Relaxed structures from a DFT study of interstitial Cu at the 90° Shockley partial in Si (Fd-3m)

They can include metastable forms and reference structures, such as a clean host or a free molecule. Learned potentials proposed many of the starting structures, and made any amorphous part.

The defect in the dipole's cell (CuSi576, charge +1), relaxed in r2SCAN:
577
Lattice="18.8433 -18.9121 -0.0004 21.0148 18.9121 -0.0003 0 0 15.3992" pbc="T T T"
Si 16.452 -12.996 0.036
Si 23.089 -12.981 0.042
Si 18.669 -12.204 0.033
Si 25.263 -12.14 0.04
Si 11.93 -9.847 0.025
Si 7.477 -6.648 0.045
Si 9.708 -5.786 0.041
Si 30.674 3.453 0.023
Si 30.699 5.847 0.02
Si 32.94 6.665 0.029
Si 26.252 9.065 0.001
Si 28.49 9.867 0.028
Si 15.189 12.148 0.042
Si 21.766 12.2 0.025
Si 17.381 12.93 0.002
Si 23.977 12.997 0.038
Si 17.319 15.263 0.007
Si 21.009 -16.149 0.085
Si 16.549 -15.355 0.073
Si 9.699 -3.37 0.062
Si 31.934 -2.876 0.131
Si 5.076 -2.745 0.096
Si 38.071 -0.409 0.094
Si 35.873 0.411 0.054
Si 35.35 2.739 0.079
Si 8.643 2.899 0.126
Si 4.342 3.575 0.093
Si 23.883 15.357 0.073
Si 19.466 16.137 0.056
Si 4.74 -0.391 0.246
Si 2.483 0.404 0.167
Si 9.088 0.621 0.526
Si 32.469 -0.639 0.622
Si 11.357 0.627 1.423
Si 34.647 -0.669 1.708
Si 15.742 -0.399 1.696
Si 24.668 0.406 1.733
Si 19.9 -3.551 1.839
Si 13.152 -3.475 1.823
Si 15.452 -2.745 1.824
Si 22.137 -2.741 1.838
Si 22.406 -0.391 1.775
Si 28.944 -0.429 1.775
Si 18.004 0.389 1.765
Si 18.28 2.738 1.826
Si 24.955 2.754 1.845
Si 11.771 2.909 1.786
Si 20.515 3.543 1.841
Si 13.986 3.593 1.809
Si 15.273 -12.258 1.949
Si 15.272 -9.872 1.921
Si 21.954 -9.839 1.921
Si 28.521 -9.796 1.876
Si 17.51 -9.078 1.914
Si 24.153 -9.023 1.916
Si 30.74 -6.785 1.877
Si 17.553 -6.709 1.877
Si 24.185 -6.675 1.884
Si 13.087 -5.856 1.876
Si 19.788 -5.912 1.875
Si 26.395 -5.887 1.872
Si 26.483 -3.539 1.855
Si 28.703 -2.786 1.882
Si 27.247 3.502 1.855
Si 14.05 5.932 1.85
Si 20.628 5.901 1.875
Si 27.324 5.879 1.894
Si 16.258 6.692 1.874
Si 22.859 6.698 1.887
Si 9.683 6.8 1.865
Si 16.286 9.034 1.915
Si 22.9 9.06 1.919
Si 11.902 9.809 1.874
Si 18.485 9.832 1.917
Si 25.129 9.851 1.93
Si 17.691 -16.152 1.998
Si 19.89 -15.352 2.002
Si 19.785 -12.995 1.962
Si 21.984 -12.195 1.96
Si 10.812 -9.025 1.951
Si 10.829 -6.62 1.954
Si 32.931 -6.036 1.99
Si 6.322 -5.882 1.975
Si 6.251 -3.511 2.009
Si 35.095 -2.941 1.953
Si 8.472 -2.647 2.023
Si 31.712 2.682 2.016
Si 5.436 2.77 2.028
Si 34.058 3.408 1.975
Si 7.564 3.663 2.038
Si 34.044 5.821 1.956
Si 7.505 5.995 1.97
Si 29.581 6.645 1.957
Si 29.603 9.046 1.955
Si 18.459 12.183 1.95
Si 25.112 12.22 1.96
Si 20.653 12.983 1.957
Si 20.557 15.336 1.986
Si 22.746 16.146 2.006
Si 32.916 -3.717 2.057
Si 1.418 -0.408 2.092
Si 39.021 0.4 2.063
Si 5.806 0.423 2.196
Si 31.135 0.38 2.239
Si 8.086 -0.31 2.385
Si 12.375 -0.305 3.418
Cu 33.26 -0.365 3.588
Si 14.668 0.402 3.597
Si 27.804 0.389 3.633
Si 12.03 -2.648 3.739
Si 19.079 -0.406 3.698
Si 25.594 -0.395 3.711
Si 21.332 0.404 3.71
Si 14.993 2.746 3.726
Si 10.771 3.759 3.736
Si 18.627 -9.859 3.842
Si 25.228 -9.821 3.845
Si 14.163 -9.059 3.841
Si 20.844 -9.061 3.839
Si 27.426 -9.044 3.804
Si 14.198 -6.675 3.804
Si 20.878 -6.703 3.804
Si 27.433 -6.722 3.795
Si 29.655 -6.047 3.796
Si 16.452 -5.91 3.797
Si 23.093 -5.897 3.802
Si 29.677 -3.738 3.785
Si 16.553 -3.545 3.755
Si 23.189 -3.543 3.771
Si 18.815 -2.758 3.76
Si 25.407 -2.749 3.765
Si 28.305 2.708 3.822
Si 21.598 2.754 3.765
Si 17.216 3.531 3.754
Si 23.855 3.55 3.775
Si 17.322 5.886 3.795
Si 23.963 5.912 3.809
Si 10.777 6.064 3.778
Si 12.995 6.739 3.779
Si 19.538 6.687 3.805
Si 26.214 6.688 3.825
Si 19.577 9.043 3.839
Si 13 9.06 3.802
Si 21.789 9.843 3.848
Si 21.004 -16.154 3.934
Si 16.513 -15.38 3.9
Si 16.427 -13.015 3.877
Si 23.081 -12.991 3.891
Si 18.65 -12.222 3.876
Si 25.254 -12.155 3.888
Si 11.924 -9.859 3.871
Si 7.478 -6.65 3.895
Si 9.71 -5.787 3.891
Si 9.702 -3.371 3.911
Si 5.074 -2.748 3.946
Si 37.846 -0.449 3.92
Si 35.512 0.36 3.901
Si 35.292 2.728 3.893
Si 4.337 3.569 3.942
Si 30.679 5.836 3.916
Si 32.928 6.649 3.885
Si 26.252 9.065 3.853
Si 15.204 9.811 3.851
Si 28.491 9.865 3.882
Si 15.181 12.139 3.908
Si 21.764 12.202 3.881
Si 17.356 12.959 3.888
Si 23.976 12.995 3.889
Si 17.278 15.305 3.941
Si 23.881 15.354 3.924
Si 19.439 16.129 3.916
Si 31.817 -2.864 3.986
Si 2.484 0.402 4.016
Si 8.645 2.899 3.975
Si 30.634 3.438 3.961
Si 4.742 -0.393 4.096
Si 9.094 0.621 4.374
Si 31.091 -0.627 4.459
Si 11.362 0.628 5.272
Si 28.873 -0.643 5.405
Si 15.744 -0.4 5.548
Si 18.006 0.387 5.619
Si 24.586 0.422 5.648
Si 11.772 2.91 5.636
Si 28.52 -9.796 5.726
Si 30.739 -6.789 5.733
Si 17.557 -6.7 5.727
Si 24.153 -6.708 5.732
Si 13.088 -5.858 5.725
Si 19.79 -5.909 5.726
Si 26.359 -5.946 5.718
Si 19.896 -3.55 5.693
Si 26.405 -3.615 5.692
Si 13.153 -3.477 5.672
Si 28.619 -2.944 5.687
Si 15.453 -2.746 5.674
Si 22.129 -2.743 5.695
Si 22.356 -0.39 5.66
Si 18.28 2.736 5.677
Si 24.93 2.764 5.715
Si 20.515 3.542 5.695
Si 27.216 3.527 5.744
Si 13.987 3.594 5.659
Si 14.049 5.932 5.7
Si 20.628 5.899 5.727
Si 16.258 6.689 5.726
Si 22.859 6.697 5.739
Si 9.684 6.8 5.715
Si 11.904 9.807 5.729
Si 17.662 -16.158 5.832
Si 19.868 -15.362 5.842
Si 13.077 -13.027 5.81
Si 19.77 -13.006 5.807
Si 15.306 -12.221 5.801
Si 21.971 -12.209 5.807
Si 21.938 -9.855 5.769
Si 15.289 -9.848 5.77
Si 17.521 -9.064 5.763
Si 10.813 -9.028 5.801
Si 24.135 -9.049 5.765
Si 10.831 -6.622 5.803
Si 32.917 -5.985 5.823
Si 6.324 -5.884 5.825
Si 34.153 3.509 5.837
Si 27.313 5.896 5.762
Si 7.506 5.995 5.819
Si 29.572 6.656 5.832
Si 16.286 9.03 5.769
Si 22.901 9.059 5.769
Si 29.602 9.052 5.815
Si 18.483 9.832 5.769
Si 25.129 9.851 5.782
Si 18.454 12.183 5.807
Si 25.113 12.22 5.809
Si 20.645 12.994 5.807
Si 20.548 15.351 5.847
Si 22.739 16.15 5.85
Si 32.862 -3.65 5.907
Si 6.254 -3.512 5.857
Si 34.994 -2.78 5.856
Si 8.474 -2.648 5.871
Si 1.362 -0.409 5.897
Si 38.93 0.388 5.858
Si 31.919 2.678 5.877
Si 5.438 2.77 5.875
Si 7.566 3.663 5.886
Si 34.546 -0.438 5.964
Si 5.816 0.425 6.038
Si 8.093 -0.31 6.232
Si 32.26 0.34 6.246
Si 12.377 -0.305 7.269
Si 27.995 0.329 7.398
Si 14.67 0.403 7.449
Si 25.713 -0.401 7.511
Si 27.425 -6.732 7.647
Si 29.646 -6.055 7.649
Si 16.454 -5.908 7.648
Si 29.651 -3.751 7.635
Si 16.552 -3.545 7.608
Si 23.197 -3.538 7.623
Si 18.813 -2.758 7.616
Si 25.419 -2.748 7.613
Si 12.031 -2.648 7.589
Si 19.063 -0.406 7.564
Si 21.307 0.406 7.588
Si 14.992 2.747 7.577
Si 28.374 2.674 7.629
Si 21.591 2.755 7.625
Si 17.216 3.528 7.606
Si 23.845 3.557 7.643
Si 10.771 3.76 7.586
Si 17.323 5.882 7.645
Si 10.777 6.065 7.629
Si 12.996 6.74 7.631
Si 16.449 -12.994 7.73
Si 23.077 -12.994 7.737
Si 18.665 -12.207 7.728
Si 25.251 -12.16 7.737
Si 11.929 -9.852 7.723
Si 18.635 -9.847 7.694
Si 25.224 -9.826 7.695
Si 14.168 -9.053 7.693
Si 20.851 -9.054 7.69
Si 27.422 -9.052 7.656
Si 14.2 -6.672 7.655
Si 20.883 -6.696 7.656
Si 7.479 -6.647 7.748
Si 23.098 -5.894 7.654
Si 9.711 -5.787 7.74
Si 23.959 5.917 7.667
Si 19.537 6.685 7.655
Si 26.208 6.697 7.687
Si 32.943 6.66 7.737
Si 19.577 9.041 7.687
Si 13.002 9.06 7.656
Si 26.251 9.072 7.709
Si 15.2 9.83 7.691
Si 21.788 9.844 7.696
Si 28.491 9.87 7.738
Si 15.173 12.166 7.74
Si 21.765 12.204 7.724
Si 17.349 12.989 7.727
Si 23.976 13 7.735
Si 20.997 -16.154 7.773
Si 16.545 -15.355 7.76
Si 9.703 -3.371 7.76
Si 31.778 -2.88 7.847
Si 5.077 -2.744 7.788
Si 37.927 -0.403 7.825
Si 2.466 0.4 7.825
Si 35.343 2.76 7.77
Si 8.644 2.9 7.825
Si 30.71 3.386 7.786
Si 4.332 3.566 7.785
Si 30.708 5.804 7.753
Si 17.257 15.343 7.773
Si 23.884 15.359 7.767
Si 19.429 16.155 7.773
Si 4.731 -0.391 7.92
Si 35.663 0.404 7.852
Si 9.096 0.623 8.222
Si 31.314 -0.608 8.284
Si 11.361 0.629 9.122
Si 29.061 -0.614 9.217
Si 15.739 -0.4 9.405
Si 26.436 -3.588 9.543
Si 13.152 -3.476 9.524
Si 19.905 -3.546 9.545
Si 28.65 -2.899 9.537
Si 15.452 -2.746 9.526
Si 22.142 -2.739 9.547
Si 22.412 -0.39 9.495
Si 17.998 0.388 9.482
Si 24.674 0.406 9.465
Si 18.275 2.736 9.531
Si 11.771 2.912 9.486
Si 20.509 3.542 9.549
Si 13.985 3.598 9.511
Si 15.296 -9.839 9.622
Si 21.949 -9.844 9.62
Si 28.521 -9.796 9.578
Si 17.528 -9.057 9.615
Si 24.145 -9.038 9.616
Si 30.743 -6.785 9.585
Si 17.563 -6.694 9.579
Si 24.168 -6.694 9.584
Si 13.089 -5.856 9.576
Si 19.797 -5.904 9.578
Si 26.374 -5.925 9.569
Si 24.965 2.753 9.551
Si 27.264 3.495 9.564
Si 14.048 5.938 9.554
Si 20.626 5.898 9.576
Si 27.332 5.874 9.598
Si 16.257 6.694 9.57
Si 22.854 6.702 9.591
Si 9.683 6.8 9.566
Si 16.285 9.037 9.607
Si 22.899 9.063 9.618
Si 11.905 9.811 9.581
Si 18.483 9.839 9.61
Si 25.126 9.858 9.632
Si 18.457 12.192 9.639
Si 17.698 -16.141 9.689
Si 19.894 -15.347 9.695
Si 13.09 -13.013 9.665
Si 19.787 -12.992 9.658
Si 15.318 -12.21 9.653
Si 21.985 -12.198 9.658
Si 10.816 -9.025 9.652
Si 10.831 -6.62 9.654
Si 32.925 -5.985 9.674
Si 6.322 -5.875 9.672
Si 32.872 -3.652 9.749
Si 6.254 -3.505 9.704
Si 35.005 -2.77 9.704
Si 8.474 -2.646 9.718
Si 39.055 0.415 9.715
Si 31.96 2.655 9.738
Si 5.431 2.77 9.723
Si 34.177 3.528 9.693
Si 7.561 3.663 9.735
Si 7.504 5.994 9.669
Si 29.592 6.634 9.668
Si 29.61 9.04 9.66
Si 25.112 12.226 9.657
Si 20.652 12.993 9.651
Si 20.559 15.349 9.681
Si 22.75 16.151 9.695
Si 1.436 -0.401 9.754
Si 34.631 -0.422 9.816
Si 5.804 0.423 9.875
Si 8.085 -0.309 10.073
Si 32.36 0.321 10.128
Si 12.369 -0.305 11.12
Si 28.082 0.326 11.224
Si 14.66 0.402 11.3
Si 12.028 -2.648 11.439
Si 19.09 -0.406 11.409
Si 25.782 -0.393 11.356
Si 21.351 0.402 11.428
Si 14.989 2.746 11.427
Si 10.768 3.761 11.437
Si 18.645 -9.838 11.545
Si 25.23 -9.818 11.546
Si 14.173 -9.048 11.544
Si 20.86 -9.046 11.541
Si 27.428 -9.041 11.507
Si 14.202 -6.668 11.506
Si 20.894 -6.688 11.508
Si 27.437 -6.72 11.498
Si 29.657 -6.037 11.502
Si 16.457 -5.904 11.499
Si 23.111 -5.883 11.506
Si 29.672 -3.73 11.484
Si 16.557 -3.542 11.458
Si 23.218 -3.527 11.475
Si 18.82 -2.755 11.466
Si 25.443 -2.735 11.465
Si 28.402 2.673 11.476
Si 21.603 2.754 11.467
Si 17.211 3.533 11.456
Si 23.86 3.548 11.476
Si 17.319 5.889 11.492
Si 23.965 5.911 11.508
Si 10.776 6.068 11.481
Si 12.993 6.749 11.485
Si 19.536 6.685 11.5
Si 26.215 6.688 11.52
Si 19.579 9.038 11.527
Si 12.999 9.072 11.512
Si 15.206 9.821 11.537
Si 21.789 9.845 11.544
Si 21.006 -16.148 11.631
Si 16.569 -15.339 11.612
Si 16.464 -12.981 11.581
Si 23.084 -12.987 11.591
Si 18.678 -12.197 11.579
Si 25.256 -12.153 11.589
Si 11.933 -9.846 11.575
Si 7.476 -6.644 11.591
Si 9.709 -5.785 11.59
Si 9.699 -3.369 11.611
Si 5.08 -2.743 11.64
Si 38.032 -0.398 11.643
Si 35.814 0.424 11.626
Si 35.378 2.766 11.613
Si 30.738 3.382 11.632
Si 4.339 3.572 11.64
Si 30.721 5.803 11.603
Si 32.952 6.668 11.589
Si 26.253 9.067 11.55
Si 28.49 9.873 11.575
Si 15.191 12.151 11.579
Si 21.768 12.204 11.571
Si 17.365 12.978 11.568
Si 23.979 13 11.585
Si 17.288 15.329 11.598
Si 23.889 15.358 11.616
Si 19.456 16.151 11.608
Si 31.811 -2.89 11.702
Si 2.507 0.409 11.689
Si 8.64 2.901 11.674
Si 4.755 -0.388 11.781
Si 9.082 0.622 12.072
Si 31.409 -0.616 12.176
Si 11.351 0.627 12.972
Si 29.141 -0.584 13.08
Si 15.741 -0.399 13.247
Si 22.446 -0.388 13.347
Si 18.002 0.39 13.318
Si 24.724 0.404 13.315
Si 11.768 2.909 13.335
Si 28.526 -9.784 13.431
Si 30.748 -6.75 13.447
Si 17.567 -6.69 13.429
Si 24.181 -6.683 13.436
Si 13.088 -5.856 13.426
Si 19.802 -5.9 13.428
Si 26.39 -5.908 13.421
Si 26.466 -3.569 13.397
Si 13.151 -3.475 13.373
Si 19.913 -3.542 13.395
Si 28.682 -2.859 13.387
Si 15.451 -2.745 13.374
Si 22.154 -2.735 13.396
Si 18.28 2.738 13.376
Si 24.966 2.755 13.393
Si 20.515 3.544 13.392
Si 27.254 3.503 13.391
Si 13.982 3.593 13.358
Si 14.048 5.932 13.4
Si 20.627 5.902 13.424
Si 27.327 5.88 13.439
Si 16.255 6.693 13.422
Si 22.858 6.698 13.435
Si 9.686 6.809 13.419
Si 11.904 9.836 13.439
Si 17.697 -16.143 13.547
Si 13.105 -13.006 13.514
Si 19.789 -12.99 13.512
Si 15.328 -12.202 13.503
Si 21.987 -12.193 13.511
Si 15.301 -9.834 13.473
Si 21.954 -9.839 13.472
Si 17.533 -9.052 13.465
Si 10.814 -9.022 13.5
Si 24.151 -9.028 13.468
Si 10.83 -6.618 13.504
Si 32.952 -6.008 13.514
Si 6.322 -5.881 13.523
Si 35.055 -2.783 13.523
Si 34.83 -0.41 13.549
Si 34.203 3.536 13.538
Si 7.508 6 13.521
Si 29.579 6.661 13.493
Si 16.286 9.035 13.459
Si 22.9 9.06 13.466
Si 29.603 9.057 13.498
Si 18.49 9.82 13.454
Si 25.129 9.852 13.479
Si 18.471 12.164 13.474
Si 25.112 12.221 13.508
Si 20.658 12.988 13.5
Si 20.57 15.343 13.526
Si 22.758 16.15 13.545
Si 19.894 -15.345 13.552
Si 32.932 -3.686 13.577
Si 6.251 -3.509 13.557
Si 8.471 -2.646 13.571
Si 1.46 -0.399 13.608
Si 39.09 0.417 13.565
Si 31.994 2.675 13.591
Si 5.437 2.773 13.577
Si 7.565 3.667 13.588
Si 5.804 0.426 13.743
Si 8.084 -0.309 13.933
Si 32.631 0.373 13.883
Si 12.371 -0.305 14.967
Si 28.164 0.346 15.105
Si 14.665 0.402 15.146
Si 19.08 -0.405 15.247
Si 25.83 -0.393 15.221
Si 16.454 -5.906 15.347
Si 16.554 -3.543 15.305
Si 23.225 -3.525 15.325
Si 18.816 -2.756 15.31
Si 25.457 -2.73 15.316
Si 12.028 -2.647 15.289
Si 21.335 0.405 15.256
Si 14.991 2.746 15.274
Si 28.375 2.703 15.311
Si 21.602 2.755 15.313
Si 17.214 3.532 15.303
Si 23.86 3.55 15.321
Si 10.769 3.759 15.286
Si 17.322 5.888 15.342
Si 10.777 6.064 15.329
Si 12.996 6.739 15.329
Si 18.64 -9.844 15.396
Si 25.245 -9.8 15.396
Si 14.168 -9.052 15.392
Si 20.856 -9.048 15.392
Si 27.445 -9.009 15.358
Si 14.2 -6.67 15.356
Si 20.894 -6.689 15.357
Si 27.47 -6.675 15.351
Si 23.111 -5.881 15.355
Si 29.687 -5.937 15.364
Si 29.727 -3.592 15.359
Si 23.964 5.912 15.357
Si 19.537 6.687 15.353
Si 26.215 6.686 15.369
Si 19.577 9.043 15.385
Si 13.003 9.06 15.353
Si 15.206 9.818 15.393
Si 21.79 9.842 15.395
